Relaxed crystal structures

Sc6NbO12 (R-3), relaxed in r2SCAN:
{"group": "R-3", "cell": {"a": 9.28, "c": 8.731}, "sites": [["Sc", "18f", 0.0352, 0.2516, 0.642], ["Nb", "3a", 0, 0, 0], ["O", "18f", 0.0263, 0.1935, 0.8803], ["O", "18f", 0.026, 0.2146, 0.394]]}

Ba2NpO5 (C2/c), relaxed in r2SCAN:
{"group": "C2/c", "cell": {"a": 12.175, "b": 5.97, "c": 8.439, "beta": 109.91}, "sites": [["Ba", "8f", 0.1666, 0.4655, 0.3318], ["Np", "4a", 0, 0, 0], ["O", "4e", 0, 0.1096, 0.25], ["O", "8f", 0.128, 0.22, 0.0341], ["O", "8f", 0.1286, 0.2355, 0.5923]]}

ZrCr6Si6 (P6/mmm), relaxed in r2SCAN:
{"group": "P6/mmm", "cell": {"a": 4.897, "c": 8.042}, "sites": [["Zr", "1a", 0, 0, 0], ["Cr", "6i", 0.5, 0, 0.2491], ["Si", "2c", "1/3", "2/3", 0], ["Si", "2d", "1/3", "2/3", 0.5], ["Si", "2e", 0, 0, 0.3503]]}

ZrNi6Si6 (P6/mmm), relaxed in r2SCAN:
{"group": "P6/mmm", "cell": {"a": 4.908, "c": 7.536}, "sites": [["Zr", "1a", 0, 0, 0], ["Ni", "6i", 0.5, 0, 0.2513], ["Si", "2c", "1/3", "2/3", 0], ["Si", "2d", "1/3", "2/3", 0.5], ["Si", "2e", 0, 0, 0.3447]]}

GdZnIn2 (C2/m), relaxed in r2SCAN:
{"group": "C2/m", "cell": {"a": 11.25, "b": 4.466, "c": 7.442, "beta": 97.57}, "sites": [["Gd", "4i", 0.0778, 0, 0.2612], ["Zn", "4i", 0.2113, 0, 0.7369], ["In", "4i", 0.3708, 0, 0.0424], ["In", "4i", 0.3742, 0, 0.4367]]}
